Relaxed structures: BeCd4S5

Biaxial strain was applied to BeCd4S5 in the (001) plane. Positive strain is tensile. Indices refer to the conventional cell of the ordered crystal (I-4). The atoms and the rest of the lattice relaxed, so that the only stress is the imposed one.

BeCd4S5 (I-4), +0.75% biaxial strain in the (001) plane, relaxed in HSE06 (VASP):
{"group": "I-4", "cell": {"a": 9.002, "c": 5.638}, "sites": [["Be", "2a", 0, 0, 0], ["Cd", "8g", 0.1045, 0.2904, 0.5002], ["S", "2d", 0, 0.5, 0.75], ["S", "8g", 0.0837, 0.8221, 0.2133]]}

BeCd4S5 (I-4), +0.75% biaxial strain in the (001) plane, relaxed in PBEsol (GPAW):
{"group": "I-4", "cell": {"a": 8.909, "c": 5.578}, "sites": [["Be", "2a", 0, 0, 0], ["Cd", "8g", 0.1043, 0.2906, 0.5001], ["S", "2d", 0, 0.5, 0.75], ["S", "8g", 0.0842, 0.821, 0.2145]]}

BeCd4S5 (I-4), +0.75% biaxial strain in the (001) plane, relaxed in r2SCAN (VASP):
{"group": "I-4", "cell": {"a": 8.996, "c": 5.639}, "sites": [["Be", "2a", 0, 0, 0], ["Cd", "8g", 0.1045, 0.2904, 0.4999], ["S", "2d", 0, 0.5, 0.75], ["S", "8g", 0.0838, 0.8218, 0.2136]]}

BeCd4S5 (I-4), +1.5% biaxial strain in the (001) plane, relaxed in HSE06 (VASP):
{"group": "I-4", "cell": {"a": 9.069, "c": 5.582}, "sites": [["Be", "2a", 0, 0, 0], ["Cd", "8g", 0.1044, 0.2906, 0.5002], ["S", "2d", 0, 0.5, 0.75], ["S", "8g", 0.0838, 0.8221, 0.2133]]}

BeCd4S5 (I-4), +1.5% biaxial strain in the (001) plane, relaxed in PBEsol (GPAW):
{"group": "I-4", "cell": {"a": 8.975, "c": 5.521}, "sites": [["Be", "2a", 0, 0, 0], ["Cd", "8g", 0.1044, 0.2909, 0.5001], ["S", "2d", 0, 0.5, 0.75], ["S", "8g", 0.0843, 0.821, 0.2145]]}

BeCd4S5 (I-4), +1.5% biaxial strain in the (001) plane, relaxed in r2SCAN (VASP):
{"group": "I-4", "cell": {"a": 9.063, "c": 5.581}, "sites": [["Be", "2a", 0, 0, 0], ["Cd", "8g", 0.1045, 0.2906, 0.4998], ["S", "2d", 0, 0.5, 0.75], ["S", "8g", 0.0839, 0.8218, 0.2135]]}

BeCd4S5 (I-4), +2.25% biaxial strain in the (001) plane, relaxed in HSE06 (VASP):
{"group": "I-4", "cell": {"a": 9.136, "c": 5.526}, "sites": [["Be", "2a", 0, 0, 0], ["Cd", "8g", 0.1044, 0.2908, 0.5002], ["S", "2d", 0, 0.5, 0.75], ["S", "8g", 0.084, 0.822, 0.2131]]}

BeCd4S5 (I-4), +2.25% biaxial strain in the (001) plane, relaxed in PBEsol (GPAW):
{"group": "I-4", "cell": {"a": 9.041, "c": 5.462}, "sites": [["Be", "2a", 0, 0, 0], ["Cd", "8g", 0.1045, 0.2912, 0.5001], ["S", "2d", 0, 0.5, 0.75], ["S", "8g", 0.0845, 0.8209, 0.2144]]}

BeCd4S5 (I-4), +2.25% biaxial strain in the (001) plane, relaxed in r2SCAN (VASP):
{"group": "I-4", "cell": {"a": 9.13, "c": 5.522}, "sites": [["Be", "2a", 0, 0, 0], ["Cd", "8g", 0.1046, 0.2909, 0.4998], ["S", "2d", 0, 0.5, 0.75], ["S", "8g", 0.0841, 0.8218, 0.2134]]}

BeCd4S5 (I-4), +2.25% biaxial strain in the (001) plane, other dimensions held, relaxed in HSE06 (VASP):
{"group": "I-4", "cell": {"a": 9.136, "c": 5.692}, "sites": [["Be", "2a", 0, 0, 0], ["Cd", "8g", 0.1043, 0.2908, 0.5008], ["S", "2d", 0, 0.5, 0.75], ["S", "8g", 0.084, 0.8219, 0.2141]]}

BeCd4S5 (I-4), +2.25% biaxial strain in the (001) plane, other dimensions held, relaxed in PBEsol (GPAW):
{"group": "I-4", "cell": {"a": 9.041, "c": 5.634}, "sites": [["Be", "2a", 0, 0, 0], ["Cd", "8g", 0.1042, 0.2911, 0.5006], ["S", "2d", 0, 0.5, 0.75], ["S", "8g", 0.0846, 0.8209, 0.2154]]}

BeCd4S5 (I-4), +2.25% biaxial strain in the (001) plane, other dimensions held, relaxed in r2SCAN (VASP):
{"group": "I-4", "cell": {"a": 9.13, "c": 5.696}, "sites": [["Be", "2a", 0, 0, 0], ["Cd", "8g", 0.1043, 0.2908, 0.5005], ["S", "2d", 0, 0.5, 0.75], ["S", "8g", 0.0841, 0.8217, 0.2143]]}
